Relaxed point defects in AlGa4N5 (I-4)

Each is one defect in a periodic cell, named by the atoms that it adds and removes. Nearby atoms may have rearranged, and its site needn't be the most stable one. Unless it was free, the lattice is the bulk crystal's, which may come from another functional.

Al in place of one N atom (Al9Ga32N39, charge +1, atomic moments summing to 0.6 μB), loosely relaxed in r2SCAN+rVV10:
80
Lattice="-7.0562 7.0562 0 -7.0562 -7.0562 0 -7.0562 0 8.9276" pbc="T T T"
Ga -11.219 -1.455 0.016
Ga -2.802 1.434 0.011
N -8.429 -6.452 1.061
N -12.693 -0.717 1.076
N -5.635 -0.632 1.061
N -8.455 0.735 1.056
N -11.382 2.197 1.098
N -4.222 2.15 1.147
N -7.056 3.538 1.108
N -9.905 4.891 1.131
N -9.793 -2.2 1.263
Ga -7.672 -5.1 2.19
Ga -13.438 -2.095 2.233
Ga -6.164 -2.078 2.186
Ga -9.241 -0.51 2.242
Ga -12.03 0.726 2.197
Ga -4.94 0.724 2.241
Ga -7.761 2.135 2.229
Al -10.587 3.512 2.199
Ga -9.181 6.31 2.231
Al -10.752 -3.556 2.268
Al -8.346 -2.848 2.253
N -3.517 0.019 3.344
N -9.216 2.838 3.299
N -11.907 4.214 3.33
N -9.275 -4.103 3.368
N -12.034 -2.828 3.353
N -14.815 -1.381 3.388
N -7.863 -1.393 3.421
N -10.64 0.049 3.357
N -13.408 1.335 3.41
N -6.388 1.358 3.374
Ga -12.699 2.82 4.447
Ga -9.882 -5.634 4.477
Ga -12.723 -4.261 4.486
Ga -11.317 -1.398 4.462
Al -14.124 -0.018 4.477
Al -7.072 -0.015 4.465
Ga -9.897 1.45 4.481
Ga -8.484 4.227 4.463
Ga -11.264 5.645 4.471
Ga -8.506 -2.801 4.722
N -12.726 -0.653 5.537
N -5.681 -0.716 5.515
N -15.497 0.701 5.535
N -8.457 0.665 5.518
N -11.276 -4.92 5.612
N -14.123 -3.532 5.585
N -11.285 2.174 5.611
N -14.083 3.514 5.621
N -9.891 4.91 5.616
N -9.962 -2.11 5.663
Ga -11.988 -6.393 6.675
Al -10.598 -3.54 6.697
Ga -13.36 -2.084 6.653
Ga -16.211 -0.708 6.689
Ga -9.176 -0.679 6.722
Ga -12.002 0.728 6.696
Ga -14.817 2.082 6.719
Ga -7.76 2.056 6.663
Al -10.575 3.531 6.695
Ga -13.364 4.947 6.721
N -11.923 -2.801 7.733
N -9.215 2.801 7.736
N -13.422 -5.778 7.773
N -7.742 -1.408 7.822
N -14.764 -1.328 7.785
N -17.624 -0.022 7.822
N -10.581 0.035 7.817
N -16.267 2.841 7.76
N -11.926 4.211 7.805
N -13.423 1.382 7.852
Ga -15.069 -3.032 8.647
Ga -12.843 -4.193 8.778
Ga -11.267 -1.409 8.892
Al -14.117 0.003 8.921
Ga -16.992 1.456 8.9
Ga -12.7 2.818 8.918
Ga -15.538 4.227 8.911
Al -14.084 7.003 8.896

Al in place of one N atom (Al9Ga32N39, charge -1, atomic moments summing to 0.7 μB), loosely relaxed in r2SCAN+rVV10:
80
Lattice="-7.0562 7.0562 0 -7.0562 -7.0562 0 -7.0562 0 8.9276" pbc="T T T"
Ga -5.72 -4.226 0.038
Ga -11.265 -1.43 0.037
Ga -2.793 1.477 0.038
N -5.638 -0.701 1.048
N -8.418 -6.399 1.062
N -12.741 -0.685 1.085
N -8.407 0.696 1.066
N -11.185 2.107 1.127
N -7.058 3.539 1.111
N -9.878 4.896 1.136
N -4.254 2.155 1.163
N -10.047 -2.088 1.389
Ga -6.154 -2.403 1.943
Ga -7.382 -4.961 2
Al -8.47 -2.834 2.17
Ga -13.467 -2.071 2.237
Ga -11.996 0.722 2.216
Ga -4.964 0.668 2.215
Ga -7.745 2.115 2.227
Al -10.533 3.491 2.207
Ga -9.166 6.361 2.216
Al -10.847 -3.522 2.31
Ga -9.274 -0.498 2.272
N -3.523 0.022 3.329
N -9.172 2.831 3.324
N -11.877 4.183 3.313
N -9.375 -4.025 3.373
N -12.124 -2.817 3.405
N -14.835 -1.364 3.398
N -7.913 -1.411 3.393
N -10.642 0.067 3.424
N -13.37 1.315 3.435
N -6.383 1.335 3.373
Ga -9.868 -5.594 4.411
Al -7.086 -0.062 4.426
Ga -12.693 2.82 4.435
Ga -11.281 5.631 4.427
Ga -12.743 -4.284 4.504
Ga -11.325 -1.402 4.488
Al -14.117 -0.005 4.476
Ga -9.886 1.462 4.515
Ga -8.477 4.236 4.475
Ga -8.53 -2.792 4.67
N -5.681 -0.721 5.499
N -15.507 0.722 5.506
N -8.434 0.664 5.532
N -11.268 -4.928 5.599
N -14.13 -3.541 5.599
N -12.736 -0.66 5.565
N -11.283 2.184 5.637
N -14.094 3.526 5.598
N -9.904 4.916 5.6
N -9.963 -2.111 5.691
Ga -11.988 -6.388 6.665
Al -10.597 -3.557 6.7
Ga -13.355 -2.113 6.677
Ga -16.216 -0.699 6.655
Ga -9.174 -0.675 6.727
Ga -11.998 0.728 6.709
Ga -14.807 2.087 6.691
Ga -7.749 2.068 6.695
Al -10.575 3.55 6.703
Ga -13.373 4.95 6.705
N -11.919 -2.848 7.747
N -14.768 -1.31 7.726
N -9.21 2.827 7.73
N -13.393 -5.747 7.78
N -7.733 -1.395 7.827
N -17.623 -0.032 7.804
N -10.571 0.047 7.836
N -16.245 2.834 7.75
N -11.943 4.223 7.803
N -13.432 1.378 7.855
Ga -15.118 -2.952 8.746
Ga -11.259 -1.43 8.888
Al -14.101 -0.043 8.92
Ga -16.912 1.41 8.888
Ga -12.705 2.819 8.915
Ga -15.531 4.229 8.906
Al -14.095 7.045 8.898
